Relaxed structures from a DFT study of interstitial Na at the I2 stacking fault on (0001) in GaN (P63mc)

They can include metastable forms and reference structures, such as a clean host or a free molecule. Learned potentials proposed many of the starting structures, and made any amorphous part.

A guest at one site (Ga120N120Na, charge +1), relaxed in r2SCAN:
241
Lattice="9.551 -5.5143 0 0 11.0286 0 -1.5918 -0.9191 25.9299" pbc="T T T"
Ga 7.959 -2.76 0.003
Ga 3.185 -0.003 0.002
Ga 6.368 -0.003 0.004
Ga 1.592 2.755 0.002
Ga 4.776 2.755 0.002
Ga 7.96 2.755 0.003
Ga 0.001 5.512 0.002
Ga 3.184 5.512 0.002
Ga 6.368 5.512 0.004
Ga 1.592 8.269 0.004
Ga 4.776 8.269 0.003
Ga 0 11.026 0.002
N 4.777 -2.76 1.953
N 7.96 -2.76 1.953
N 0.001 -0.002 1.953
N 3.185 -0.003 1.952
N 6.368 -0.003 1.953
N 1.592 2.755 1.952
N 4.776 2.755 1.952
N 7.96 2.755 1.953
N 0.001 5.512 1.952
N 3.184 5.512 1.952
N 6.368 5.512 1.953
N 1.592 8.269 1.953
Ga 6.368 -3.679 2.587
Ga 1.593 -0.921 2.587
Ga 4.776 -0.922 2.587
Ga 7.96 -0.922 2.587
Ga 0.001 1.836 2.587
Ga 3.184 1.835 2.586
Ga 6.368 1.836 2.586
Ga 1.592 4.593 2.586
Ga 4.776 4.593 2.587
Ga 7.96 4.593 2.587
Ga 3.184 7.35 2.586
Ga 0.001 7.35 2.587
N 6.369 -3.68 4.54
N 1.593 -0.921 4.54
N 4.777 -0.922 4.541
N 7.961 -0.922 4.54
N 0.001 1.835 4.54
N 3.184 1.835 4.54
N 6.368 1.836 4.538
N 1.591 4.593 4.54
N 4.775 4.592 4.541
N 7.959 4.594 4.54
N 3.184 7.35 4.538
N 0.001 7.351 4.541
Ga 4.776 -2.762 5.169
Ga 7.96 -2.76 5.17
Ga 0.001 -0.002 5.17
Ga 3.185 -0.003 5.171
Ga 6.37 -0.002 5.169
Ga 1.592 2.754 5.17
Ga 4.776 2.753 5.169
Ga 7.958 2.755 5.169
Ga 0.001 5.513 5.171
Ga 3.183 5.513 5.169
Ga 6.367 5.511 5.171
Ga 1.594 8.27 5.169
N 4.777 -2.765 7.124
N 7.96 -2.76 7.127
N 0.001 -0.003 7.127
N 3.188 -0.005 7.129
N 6.372 -0.001 7.124
N 4.776 2.75 7.124
N 1.592 2.754 7.127
N 7.956 2.757 7.124
N 0.001 5.516 7.129
N 3.18 5.513 7.124
N 6.364 5.509 7.129
N 1.596 8.271 7.124
Ga 4.786 -0.928 7.746
Ga 4.766 4.587 7.746
Ga 0.001 7.361 7.746
Ga 6.368 -3.68 7.753
Ga 1.593 -0.921 7.753
Ga 7.961 -0.922 7.753
Ga 0.001 1.835 7.756
Ga 3.184 1.834 7.753
Ga 6.368 1.835 7.759
Ga 1.592 4.592 7.753
Ga 7.959 4.593 7.753
Ga 3.184 7.349 7.759
N 6.37 -3.687 9.715
N 1.598 -0.917 9.715
N 4.802 -0.937 9.702
N 7.967 -0.921 9.715
N 0.001 1.835 9.714
N 3.182 1.827 9.715
N 6.368 1.835 9.72
N 1.585 4.594 9.715
N 4.751 4.577 9.702
N 7.955 4.597 9.715
N 3.184 7.349 9.721
N 0.001 7.378 9.702
Ga 4.782 -2.769 10.347
Ga 7.961 -2.761 10.34
Ga 0.001 -0.002 10.34
Ga 3.215 -0.021 10.295
Ga 6.379 -0.004 10.347
Ga 4.77 2.745 10.347
Ga 1.592 2.753 10.34
Ga 7.955 2.764 10.347
Ga 0.001 5.546 10.295
Ga 3.173 5.51 10.347
Ga 6.338 5.493 10.295
Ga 1.597 8.278 10.347
N 4.797 -2.784 12.31
N 7.967 -2.765 12.309
N 3.301 -0.071 12.26
N 0.001 0.004 12.309
N 6.398 -0.01 12.31
N 1.586 2.749 12.309
N 4.755 2.73 12.31
N 7.95 2.783 12.31
N 6.251 5.443 12.26
N 3.154 5.504 12.31
N 0.001 5.645 12.261
N 1.602 8.297 12.31
Ga 7.761 -4.713 12.863
Ga 1.791 0.801 12.863
Ga 0 3.901 12.864
Ga 3.218 -1.882 12.962
Ga 6.375 -1.846 12.961
Ga 4.828 0.906 12.962
Ga 7.942 0.965 12.962
Ga 6.334 3.632 12.962
Ga 3.177 3.668 12.961
Ga 4.724 6.421 12.962
Ga 1.611 6.479 12.962
Ga 0.001 9.195 12.961
Na 0.001 1.834 13.619
N 7.961 -4.598 14.91
N 3.189 -1.843 14.91
N 6.371 -1.843 14.914
N 1.591 0.916 14.91
N 4.779 0.912 14.91
N 7.961 0.92 14.91
N 0 3.671 14.91
N 3.181 3.671 14.914
N 6.363 3.672 14.91
N 1.591 6.435 14.91
N 4.773 6.426 14.91
N 0 9.191 14.914
Ga 6.363 -3.682 15.566
Ga 1.597 -0.926 15.566
Ga 4.781 -0.925 15.566
Ga 7.959 -0.917 15.566
Ga 3.189 1.832 15.566
Ga 6.368 1.835 15.57
Ga 1.593 4.597 15.566
Ga 4.771 4.589 15.566
Ga 7.955 4.589 15.566
Ga 3.184 7.349 15.57
Ga 0 7.354 15.566
Ga 0 1.835 15.815
N 6.369 -3.681 17.516
N 1.593 -0.92 17.516
N 4.777 -0.923 17.512
N 7.962 -0.923 17.516
N 3.183 1.833 17.516
N 6.368 1.835 17.512
N 1.59 4.592 17.516
N 4.774 4.591 17.512
N 7.959 4.594 17.516
N 3.184 7.349 17.512
N 0 7.351 17.512
N 0 1.835 17.66
Ga 7.925 -4.618 18.211
Ga 3.187 -1.843 18.163
Ga 6.368 -1.841 18.166
Ga 1.627 0.896 18.211
Ga 4.779 0.915 18.163
Ga 7.959 0.92 18.163
Ga 0 3.713 18.211
Ga 3.184 3.673 18.166
Ga 6.365 3.671 18.163
Ga 1.593 6.434 18.163
Ga 4.772 6.429 18.163
Ga 0 9.187 18.166
N 7.952 -4.602 20.138
N 3.184 -1.841 20.108
N 6.369 -1.841 20.111
N 1.6 0.912 20.138
N 4.777 0.916 20.108
N 7.959 0.917 20.108
N 0.001 3.682 20.138
N 3.184 3.673 20.111
N 6.368 3.673 20.108
N 1.593 6.431 20.108
N 4.775 6.431 20.108
N 0.001 9.188 20.111
Ga 6.36 -3.676 20.768
Ga 1.594 -0.93 20.768
Ga 4.775 -0.921 20.756
Ga 7.953 -0.917 20.768
Ga 0 1.835 20.766
Ga 3.192 1.838 20.768
Ga 6.368 1.835 20.755
Ga 1.599 4.598 20.768
Ga 4.777 4.593 20.756
Ga 7.958 4.584 20.768
Ga 0.001 7.349 20.756
Ga 3.184 7.35 20.755
N 6.365 -3.677 22.709
N 1.592 -0.924 22.709
N 4.775 -0.921 22.701
N 7.957 -0.92 22.709
N 0.001 1.836 22.708
N 3.187 1.837 22.709
N 6.368 1.836 22.701
N 1.595 4.594 22.709
N 4.777 4.593 22.701
N 7.96 4.59 22.709
N 0.001 7.349 22.701
N 3.184 7.35 22.701
Ga 7.959 -4.598 23.348
Ga 3.186 -1.842 23.347
Ga 6.366 -1.839 23.35
Ga 1.593 0.916 23.348
Ga 4.778 0.916 23.348
Ga 7.96 0.918 23.347
Ga 0.001 3.675 23.348
Ga 3.186 3.675 23.35
Ga 6.366 3.673 23.347
Ga 1.593 6.433 23.348
Ga 4.774 6.43 23.347
Ga 0.001 9.186 23.35
N 7.959 -4.598 25.294
N 3.185 -1.841 25.294
N 6.368 -1.84 25.296
N 1.593 0.916 25.294
N 4.777 0.916 25.294
N 7.96 0.918 25.294
N 0.001 3.674 25.294
N 3.185 3.674 25.295
N 6.367 3.674 25.294
N 1.592 6.432 25.294
N 4.776 6.43 25.294
N 0.001 9.188 25.296

A guest at one site (Ga120N120Na, charge +1), relaxed in r2SCAN:
241
Lattice="9.551 -5.5143 0 0 11.0286 0 -1.5918 -0.9191 25.9299" pbc="T T T"
N 4.777 -2.76 1.947
N 7.962 -2.762 1.947
N 6.368 -0.004 1.947
N 4.774 2.752 1.947
N 7.959 2.754 1.947
N 0.002 5.511 1.947
N 3.183 5.511 1.947
N 6.368 5.51 1.947
N 1.592 8.271 1.947
N 0.001 -0.003 1.951
N 3.184 -0.003 1.951
N 1.592 2.753 1.951
Ga 6.369 -3.68 2.575
Ga 1.593 -0.922 2.584
Ga 4.776 -0.922 2.58
Ga 7.96 -0.924 2.575
Ga 0.001 1.834 2.584
Ga 3.184 1.834 2.583
Ga 6.366 1.835 2.574
Ga 1.593 4.591 2.58
Ga 4.775 4.59 2.575
Ga 7.96 4.592 2.58
Ga 0.001 7.35 2.575
Ga 3.184 7.35 2.575
N 6.371 -3.68 4.529
N 1.593 -0.921 4.543
N 4.777 -0.923 4.539
N 7.962 -0.925 4.529
N 0.002 1.834 4.543
N 3.183 1.834 4.543
N 6.365 1.834 4.529
N 1.593 4.592 4.538
N 4.775 4.589 4.529
N 7.959 4.591 4.539
N 0.002 7.351 4.529
N 3.183 7.351 4.529
Ga 4.778 -2.767 5.154
Ga 7.959 -2.76 5.165
Ga -0.001 -0.004 5.17
Ga 3.186 -0.004 5.17
Ga 6.374 -0.002 5.154
Ga 7.958 2.748 5.154
Ga 1.593 2.755 5.17
Ga 4.777 2.754 5.165
Ga -0.003 5.515 5.154
Ga 3.188 5.515 5.154
Ga 6.362 5.512 5.154
Ga 1.593 8.267 5.165
N 4.783 -2.774 7.111
N 7.959 -2.761 7.124
N -0.009 -0.009 7.139
N 3.194 -0.009 7.139
N 6.383 -0.003 7.111
N 7.953 2.741 7.111
N 1.593 2.764 7.139
N 4.777 2.754 7.124
N -0.007 5.523 7.111
N 3.192 5.523 7.111
N 6.353 5.511 7.111
N 1.593 8.267 7.124
Ga 4.808 -0.941 7.706
Ga 1.593 4.628 7.706
Ga 7.929 4.573 7.706
Ga 6.373 -3.687 7.753
Ga 1.593 -0.928 7.756
Ga 7.969 -0.923 7.753
Ga -0.004 1.837 7.756
Ga 3.189 1.837 7.756
Ga 6.363 1.827 7.754
Ga 4.768 4.591 7.753
Ga -0.003 7.357 7.753
Ga 3.188 7.357 7.754
N 6.388 -3.704 9.714
N 4.894 -0.991 9.669
N 1.593 -0.914 9.721
N 7.991 -0.928 9.714
N 0.008 1.83 9.721
N 3.177 1.83 9.721
N 6.348 1.81 9.714
N 7.843 4.524 9.669
N 4.745 4.586 9.714
N 1.593 4.727 9.669
N -0.01 7.378 9.714
N 3.196 7.378 9.714
Ga -0.196 -0.117 10.266
Ga 3.381 -0.117 10.266
Ga 1.593 2.98 10.265
Ga 4.81 -2.802 10.366
Ga 7.966 -2.764 10.364
Ga 6.42 -0.012 10.366
Ga 7.927 2.713 10.366
Ga 4.771 2.75 10.364
Ga 6.316 5.502 10.366
Ga -0.018 5.56 10.366
Ga 3.203 5.56 10.366
Ga 1.593 8.274 10.364
Na 1.593 0.915 11.031
N 4.78 -2.762 12.315
N 7.96 -2.761 12.317
N 0.001 -0.003 12.318
N 3.184 -0.003 12.318
N 6.371 -0.006 12.315
N 1.593 2.753 12.318
N 4.776 2.753 12.317
N 7.956 2.752 12.315
N 0.001 5.515 12.315
N 3.184 5.515 12.315
N 6.365 5.508 12.315
N 1.593 8.268 12.317
Ga 7.955 -4.598 12.969
Ga 3.186 -1.847 12.969
Ga 6.37 -1.843 12.969
Ga 4.781 0.917 12.969
Ga 7.96 0.915 12.973
Ga -0.003 3.676 12.969
Ga 3.188 3.676 12.969
Ga 6.366 3.671 12.969
Ga 1.593 6.432 12.969
Ga 4.776 6.43 12.973
Ga -0.001 9.182 12.969
Ga 1.593 0.916 13.223
N 7.961 -4.597 14.92
N 3.182 -1.842 14.921
N 6.366 -1.841 14.917
N 4.775 0.917 14.921
N 7.96 0.915 14.917
N 0 3.671 14.92
N 3.185 3.671 14.92
N 6.37 3.674 14.917
N 1.592 6.428 14.917
N 4.776 6.43 14.917
N 0.003 9.187 14.921
N 1.592 0.915 15.069
Ga 6.364 -3.678 15.571
Ga 1.592 -0.963 15.619
Ga 4.776 -0.923 15.573
Ga 7.957 -0.92 15.571
Ga 6.372 1.836 15.571
Ga -0.035 1.855 15.619
Ga 3.219 1.855 15.619
Ga 1.592 4.591 15.573
Ga 4.779 4.594 15.571
Ga 7.96 4.592 15.573
Ga 0 7.345 15.571
Ga 3.185 7.345 15.571
N 6.367 -3.68 17.515
N 1.592 -0.932 17.546
N 4.775 -0.922 17.518
N 7.959 -0.922 17.515
N -0.007 1.839 17.546
N 3.192 1.839 17.546
N 6.369 1.835 17.515
N 1.592 4.591 17.518
N 4.776 4.592 17.515
N 7.96 4.592 17.518
N 0 7.348 17.515
N 3.185 7.348 17.515
Ga 7.952 -4.602 18.175
Ga 3.191 -1.847 18.175
Ga 6.368 -1.842 18.163
Ga 1.592 0.916 18.173
Ga 4.784 0.913 18.175
Ga 7.96 0.915 18.163
Ga -0.001 3.681 18.175
Ga 3.186 3.681 18.175
Ga 6.367 3.672 18.163
Ga 1.592 6.43 18.163
Ga 4.776 6.43 18.163
Ga -0.006 9.182 18.175
N 7.957 -4.6 20.117
N 3.187 -1.843 20.117
N 6.369 -1.842 20.109
N 1.592 0.916 20.116
N 4.779 0.914 20.117
N 7.96 0.916 20.109
N 0.001 3.676 20.117
N 3.184 3.676 20.117
N 6.367 3.672 20.109
N 1.592 6.431 20.109
N 4.776 6.43 20.109
N -0.002 9.186 20.116
Ga 6.366 -3.679 20.755
Ga 1.592 -0.924 20.755
Ga 4.778 -0.924 20.757
Ga 7.958 -0.921 20.755
Ga 0 1.835 20.755
Ga 3.185 1.835 20.755
Ga 6.37 1.835 20.755
Ga 1.592 4.594 20.757
Ga 4.778 4.593 20.755
Ga 7.958 4.591 20.757
Ga 0 7.347 20.755
Ga 3.185 7.347 20.755
N 6.367 -3.679 22.702
N 1.592 -0.923 22.702
N 4.776 -0.923 22.704
N 7.959 -0.922 22.702
N 0 1.835 22.702
N 3.184 1.835 22.702
N 6.369 1.835 22.702
N 1.592 4.592 22.704
N 4.777 4.592 22.702
N 7.959 4.592 22.703
N 0.001 7.348 22.702
N 3.184 7.348 22.702
Ga 7.96 -4.599 23.34
Ga 3.184 -1.842 23.34
Ga 6.368 -1.842 23.341
Ga 1.592 0.915 23.34
Ga 4.776 0.916 23.34
Ga 7.96 0.916 23.341
Ga 0 3.672 23.34
Ga 3.185 3.673 23.34
Ga 6.368 3.673 23.341
Ga 1.592 6.43 23.341
Ga 4.776 6.43 23.341
Ga 0.001 9.187 23.34
N 7.96 -4.599 25.291
N 3.183 -1.841 25.29
N 6.368 -1.842 25.291
N 1.592 0.915 25.29
N 4.776 0.916 25.29
N 7.96 0.916 25.291
N 0 3.672 25.29
N 3.184 3.673 25.29
N 6.369 3.673 25.291
N 1.592 6.43 25.291
N 4.776 6.43 25.291
N 0.001 9.188 25.291
Ga 6.369 -3.681 25.924
Ga 1.592 -0.922 25.926
Ga 4.776 -0.923 25.924
Ga 0.001 1.834 25.926
Ga 3.183 1.834 25.924
Ga 6.368 1.835 25.924
Ga -1.591 4.592 25.924
Ga 1.592 4.592 25.924
Ga 4.776 4.591 25.924
Ga 3.184 7.349 25.924
Ga 0.001 7.35 25.924
Ga -1.591 10.106 25.927
